Relaxed surfaces of W2Na3O7 (P21/c)

Miller indices refer to the conventional cell with roughly a = 19.4 Å, b = 5.4 Å, c = 5.4 Å, beta = 90.1°. A slab's termination, or an adsorbate's site, needn't be the most stable one. Unless it was free, the lattice is the bulk crystal's, which may come from another functional.

A (100) slab (12 Na, 28 O and 8 W atoms), relaxed in r2SCAN+rVV10 with the first 20 atoms held:
48
Lattice="5.3764 0 0 0 5.3817 0 0 0 32.46" pbc="T T F"
O 1.11 1.135 13.105
O 3.798 1.555 13.105
W 2.663 0 13.253
W 5.351 2.691 13.253
O 1.528 3.826 13.4
O 4.217 4.246 13.4
Na 0.061 0.015 15.193
O 2.624 0.21 15.189
O 5.312 2.481 15.189
Na 2.749 2.676 15.193
O 1.538 3.812 16.919
O 4.226 4.26 16.919
O 1.088 1.119 17.241
O 3.777 1.572 17.241
W 5.351 2.697 17.169
W 2.662 5.375 17.169
O 0.007 2.919 18.971
O 2.695 5.154 18.971
Na 2.622 2.743 19.096
Na 5.31 5.33 19.096
Na 0.082 0.083 7.524
O 2.613 0.228 7.527
O 5.301 2.462 7.527
Na 2.77 2.608 7.524
W 2.676 0.005 9.338
W 5.364 2.685 9.338
O 1.563 3.802 9.253
O 4.251 4.271 9.253
O 1.101 1.118 9.584
O 3.79 1.573 9.584
Na 2.581 2.705 11.318
O 0.016 2.904 11.314
O 2.704 5.169 11.314
Na 5.269 5.367 11.318
Na 2.526 0.103 21.217
Na 5.214 2.588 21.217
O 0.059 0.236 21.315
O 2.747 2.455 21.315
O 4.269 3.759 22.991
O 1.581 4.313 22.991
W 2.474 2.713 23.143
W 5.162 5.36 23.143
O 3.621 0.975 23.282
O 0.933 1.716 23.282
O 2.822 2.83 24.953
O 0.134 5.243 24.953
Na 5.145 2.781 25.06
Na 2.457 5.292 25.06
